Relaxed structures: CuAu(101) on TiO2-ended SrTiO3(001) (cubic perovskite structure)

The metal film is strained to fit the substrate, and the learned potential PET-MAD placed it. DFT then relaxed the substrate's upper half and the film's two nearest planes, with the rest of the film rigid.

The interface (24 Au, 24 Cu, 45 O, 15 Sr and 15 Ti atoms), relaxed in r2SCAN+rVV10:
123
Lattice="3.8971 3.8971 0 -11.6912 7.7941 0 0 0 30.0454" pbc="T T F"
O -1.949 1.948 5.5
O 1.948 1.948 5.5
O -5.846 5.846 5.5
O -1.949 5.846 5.5
O -5.846 9.743 5.5
Sr 0.001 0.001 5.688
Sr -3.896 3.898 5.688
Sr 0.001 3.898 5.688
Sr -7.793 7.795 5.688
Sr -3.896 7.795 5.688
Ti -1.947 1.949 7.401
O 0 1.949 7.447
Ti 1.95 1.949 7.401
O -5.844 3.897 7.447
O -1.947 3.897 7.447
O 1.95 3.897 7.447
O -7.794 5.846 7.447
Ti -5.844 5.846 7.401
O -3.897 5.846 7.447
Ti -1.947 5.846 7.401
O 0 5.846 7.447
O -9.741 7.794 7.447
O -5.844 7.794 7.447
O -7.794 9.743 7.447
Ti -5.844 9.743 7.401
Sr 0 0 9.417
O -1.949 1.948 9.417
O 1.949 1.949 9.417
Sr -3.897 3.897 9.417
Sr 0 3.897 9.417
O -5.846 5.846 9.417
O -1.949 5.846 9.417
Sr -7.794 7.794 9.417
Sr -3.897 7.794 9.417
O -5.846 9.743 9.417
Ti -1.951 1.922 11.327
Ti 1.925 1.943 11.316
O 0.009 1.971 11.305
O -5.821 3.908 11.305
O 1.965 3.901 11.304
Ti -5.85 5.821 11.315
Ti -1.974 5.843 11.326
O -3.894 5.865 11.305
Ti -5.863 9.726 11.328
O -1.953 3.907 11.439
O -7.777 5.844 11.384
O 0.008 5.842 11.439
O -9.741 7.811 11.384
O -5.845 7.792 11.391
O -7.796 9.748 11.39
O -1.774 1.805 13.314
Sr -3.932 3.902 13.335
Sr 0.005 3.862 13.336
O -2.096 6.025 13.316
Sr -7.82 7.767 13.34
O -5.818 9.768 13.282
O 1.858 2.075 13.355
O -5.72 5.754 13.361
Sr -3.938 7.786 13.358
Sr -7.805 11.652 13.358
O -1.941 3.921 14.983
O 0.022 5.854 14.985
O -7.763 5.856 15.139
O -9.737 7.826 15.129
O -5.834 7.816 15.128
Ti -5.912 9.676 15.137
O -7.773 9.754 15.125
Ti -2.017 1.947 15.153
Ti -5.923 5.815 15.23
Ti -1.95 5.778 15.152
Ti -9.772 9.664 15.225
O 0.017 2.049 15.454
O -5.745 3.916 15.464
O 1.973 3.972 15.469
O -3.82 5.87 15.484
Cu -0.192 2.278 17.432
Cu -5.477 3.673 17.437
Cu 1.74 4.177 17.444
Cu -3.582 5.602 17.454
Cu -8.69 6.852 17.687
Cu -6.735 8.808 17.755
Au -2.813 2.937 17.876
Au -0.919 4.94 17.87
Au -4.185 8.211 17.934
Au -7.335 11.359 17.907
Au -6.132 6.259 18.012
Au -9.291 9.414 17.989
Au -1.184 1.314 19.82
Au 0.751 3.276 19.84
Au -4.411 4.537 19.838
Au -2.472 6.496 19.827
Au -7.699 7.819 20.022
Au -5.736 9.766 20.025
Cu -1.8 3.877 20.156
Cu -6.98 5.133 20.203
Cu 0.149 5.826 20.155
Cu -5.006 7.109 20.202
Cu -10.289 8.438 20.183
Cu -8.308 10.416 20.182
Au -0.033 0.16 22.277
Au 1.916 2.108 22.277
Cu -0.682 2.758 22.277
Au -3.28 3.407 22.277
Cu -5.878 4.057 22.277
Cu 1.266 4.706 22.277
Au -1.332 5.356 22.277
Cu -3.93 6.005 22.277
Au -6.528 6.655 22.277
Cu -9.126 7.304 22.277
Au -4.579 8.603 22.277
Cu -7.177 9.253 22.277
Cu 0.595 1.48 24.493
Au -2.003 2.13 24.493
Cu 2.544 3.429 24.493
Au -0.054 4.078 24.493
Cu -2.652 4.728 24.493
Au -5.25 5.377 24.493
Cu -7.848 6.027 24.493
Cu -0.704 6.676 24.493
Au -3.302 7.326 24.493
Cu -5.9 7.975 24.493
Au -8.498 8.625 24.493
Au -6.549 10.573 24.493

The substrate's slab alone (45 O, 15 Sr and 15 Ti atoms), relaxed in r2SCAN+rVV10:
75
Lattice="3.8971 3.8971 0 -11.6912 7.7941 0 0 0 30.0454" pbc="T T F"
O -1.949 1.948 5.5
O 1.948 1.948 5.5
O -5.846 5.846 5.5
O -1.949 5.846 5.5
O -5.846 9.743 5.5
Sr 0.001 0.001 5.688
Sr -3.896 3.898 5.688
Sr 0.001 3.898 5.688
Sr -7.793 7.795 5.688
Sr -3.896 7.795 5.688
Ti -1.947 1.949 7.401
O 0 1.949 7.447
Ti 1.95 1.949 7.401
O -5.844 3.897 7.447
O -1.947 3.897 7.447
O 1.95 3.897 7.447
O -7.794 5.846 7.447
Ti -5.844 5.846 7.401
O -3.897 5.846 7.447
Ti -1.947 5.846 7.401
O 0 5.846 7.447
O -9.741 7.794 7.447
O -5.844 7.794 7.447
O -7.794 9.743 7.447
Ti -5.844 9.743 7.401
Sr 0 0 9.417
O -1.949 1.948 9.417
O 1.949 1.949 9.417
Sr -3.897 3.897 9.417
Sr 0 3.897 9.417
O -5.846 5.846 9.417
O -1.949 5.846 9.417
Sr -7.794 7.794 9.417
Sr -3.897 7.794 9.417
O -5.846 9.743 9.417
Ti -1.969 1.927 11.331
Ti 1.928 1.927 11.332
Ti -5.867 5.824 11.331
Ti -1.97 5.825 11.332
Ti -5.867 9.721 11.332
O 0.01 1.963 11.351
O -5.831 3.908 11.351
O -1.936 3.908 11.353
O 1.963 3.908 11.351
O -7.783 5.858 11.352
O -3.887 5.861 11.352
O 0.011 5.859 11.352
O -9.729 7.805 11.352
O -5.833 7.804 11.352
O -7.784 9.756 11.352
O -1.933 1.959 13.314
O 1.961 1.963 13.313
O -5.832 5.857 13.315
O -1.936 5.862 13.314
O -5.833 9.755 13.313
Sr -3.915 3.88 13.423
Sr -0.016 3.88 13.422
Sr 3.878 3.879 13.424
Sr -7.812 7.775 13.421
Sr -3.914 7.774 13.424
Ti -1.991 1.904 15.15
O 0.039 1.985 15.244
O -5.81 3.938 15.246
O -1.914 3.935 15.237
O 1.986 3.935 15.242
Ti -5.892 5.8 15.152
Ti -1.99 5.799 15.151
O -7.758 5.881 15.241
O -3.857 5.882 15.244
O 0.038 5.88 15.24
O -9.71 7.832 15.24
O -5.812 7.833 15.242
Ti -9.785 9.696 15.151
Ti -5.89 9.695 15.15
O -7.756 9.776 15.24

The strained film alone (24 Au and 24 Cu atoms), relaxed in r2SCAN+rVV10:
48
Lattice="3.8971 3.8971 0 -11.6912 7.7941 0 0 0 30.0454" pbc="T T F"
Cu -0.34 2.418 17.773
Au -2.938 3.074 17.774
Cu -5.537 3.718 17.775
Cu 1.613 4.371 17.772
Au -0.985 5.019 17.776
Cu -3.584 5.67 17.773
Au -6.187 6.319 17.777
Cu -8.784 6.965 17.767
Au -11.381 7.617 17.773
Au -4.237 8.266 17.775
Cu -6.831 8.918 17.766
Au -9.432 9.565 17.776
Au -1.299 1.432 20.031
Au 0.651 3.379 20.034
Au -4.546 4.679 20.035
Au -2.594 6.624 20.034
Au -7.791 7.923 20.029
Au -5.843 9.872 20.035
Cu -1.925 4.007 20.06
Cu -7.122 5.306 20.062
Cu 0.024 5.957 20.06
Cu -5.173 7.255 20.061
Cu -10.368 8.553 20.06
Cu -8.419 10.501 20.06
Au -0.033 0.16 22.277
Au 1.916 2.108 22.277
Cu -0.682 2.758 22.277
Au -3.28 3.407 22.277
Cu -5.878 4.057 22.277
Cu 1.266 4.706 22.277
Au -1.332 5.356 22.277
Cu -3.93 6.005 22.277
Au -6.528 6.655 22.277
Cu -9.126 7.304 22.277
Au -4.579 8.603 22.277
Cu -7.177 9.253 22.277
Cu 0.595 1.48 24.493
Au -2.003 2.13 24.493
Cu 2.544 3.429 24.493
Au -0.054 4.078 24.493
Cu -2.652 4.728 24.493
Au -5.25 5.377 24.493
Cu -7.848 6.027 24.493
Cu -0.704 6.676 24.493
Au -3.302 7.326 24.493
Cu -5.9 7.975 24.493
Au -8.498 8.625 24.493
Au -6.549 10.573 24.493

The substrate's slab alone (45 O, 15 Sr and 15 Ti atoms), relaxed in r2SCAN+rVV10:
75
Lattice="3.8971 3.8971 0 -11.6912 7.7941 0 0 0 30.0454" pbc="T T F"
O -1.949 1.948 5.5
O 1.948 1.948 5.5
O -5.846 5.846 5.5
O -1.949 5.846 5.5
O -5.846 9.743 5.5
Sr 0.001 0.001 5.688
Sr -3.896 3.898 5.688
Sr 0.001 3.898 5.688
Sr -7.793 7.795 5.688
Sr -3.896 7.795 5.688
Ti -1.947 1.949 7.401
O 0 1.949 7.447
Ti 1.95 1.949 7.401
O -5.844 3.897 7.447
O -1.947 3.897 7.447
O 1.95 3.897 7.447
O -7.794 5.846 7.447
Ti -5.844 5.846 7.401
O -3.897 5.846 7.447
Ti -1.947 5.846 7.401
O 0 5.846 7.447
O -9.741 7.794 7.447
O -5.844 7.794 7.447
O -7.794 9.743 7.447
Ti -5.844 9.743 7.401
Sr 0 0 9.417
O -1.949 1.948 9.417
O 1.949 1.949 9.417
Sr -3.897 3.897 9.417
Sr 0 3.897 9.417
O -5.846 5.846 9.417
O -1.949 5.846 9.417
Sr -7.794 7.794 9.417
Sr -3.897 7.794 9.417
O -5.846 9.743 9.417
Ti -1.934 1.936 11.334
Ti -5.832 5.833 11.334
Ti -1.934 5.833 11.334
Ti -9.728 9.73 11.334
Ti -5.831 9.73 11.334
O -0.007 1.956 11.353
O -5.855 3.903 11.353
O -1.958 3.903 11.353
O 1.94 3.903 11.353
O -7.801 5.853 11.353
O -3.904 5.853 11.353
O -0.007 5.853 11.353
O -9.752 7.8 11.353
O -5.855 7.8 11.353
O -7.801 9.751 11.353
O -1.961 1.96 13.315
O 1.936 1.96 13.315
O -5.858 5.858 13.315
O -1.961 5.858 13.315
O -5.858 9.755 13.315
Sr -3.88 3.88 13.422
Sr 0.018 3.88 13.422
Sr -7.777 7.777 13.422
Sr -3.88 7.777 13.422
Sr -7.777 11.674 13.422
Ti -1.9 1.9 15.153
O -0.041 1.986 15.243
O -5.883 3.938 15.244
O -1.986 3.938 15.244
O 1.911 3.938 15.243
Ti -5.797 5.797 15.153
Ti -1.9 5.797 15.153
O -7.836 5.883 15.243
O -3.939 5.883 15.243
O -0.041 5.883 15.243
O -9.78 7.835 15.244
O -5.883 7.835 15.244
Ti -9.694 9.694 15.153
Ti -5.797 9.694 15.153
O -7.836 9.78 15.243

The strained film alone (24 Au and 24 Cu atoms), relaxed in r2SCAN+rVV10:
48
Lattice="3.8971 3.8971 0 -11.6912 7.7941 0 0 0 30.0454" pbc="T T F"
Au -2.453 3.284 17.388
Au -0.504 5.233 17.388
Au -5.7 6.532 17.388
Au -10.896 7.831 17.388
Au -3.752 8.48 17.388
Au -8.948 9.779 17.388
Cu 0.17 2.611 17.466
Cu -5.027 3.91 17.466
Cu 2.118 4.559 17.466
Cu -3.078 5.858 17.466
Cu -8.274 7.157 17.466
Cu -6.326 9.106 17.466
Cu -3.733 2.619 19.647
Cu -1.785 4.567 19.647
Cu -6.981 5.866 19.647
Cu -5.032 7.815 19.647
Cu -10.228 9.114 19.647
Cu -8.28 11.062 19.647
Au -1.137 1.969 19.704
Au 0.812 3.918 19.704
Au -4.384 5.217 19.704
Au -9.58 6.516 19.704
Au -2.436 7.165 19.704
Au -7.632 8.464 19.704
Au 0.228 0.605 21.921
Au 2.177 2.553 21.921
Cu -0.421 3.203 21.921
Au -3.019 3.852 21.921
Cu -5.617 4.502 21.921
Cu 1.527 5.151 21.921
Au -1.071 5.801 21.921
Cu -3.669 6.45 21.921
Au -6.267 7.1 21.921
Cu -8.865 7.749 21.921
Au -4.318 9.048 21.921
Cu -6.916 9.698 21.921
Cu 0.856 1.925 24.137
Au -1.742 2.575 24.137
Cu -4.34 3.224 24.137
Cu 2.805 3.874 24.137
Au 0.207 4.523 24.137
Cu -2.391 5.173 24.137
Au -4.989 5.822 24.137
Cu -7.587 6.472 24.137
Au -10.185 7.121 24.137
Au -3.041 7.771 24.137
Cu -5.639 8.42 24.137
Au -8.237 9.07 24.137
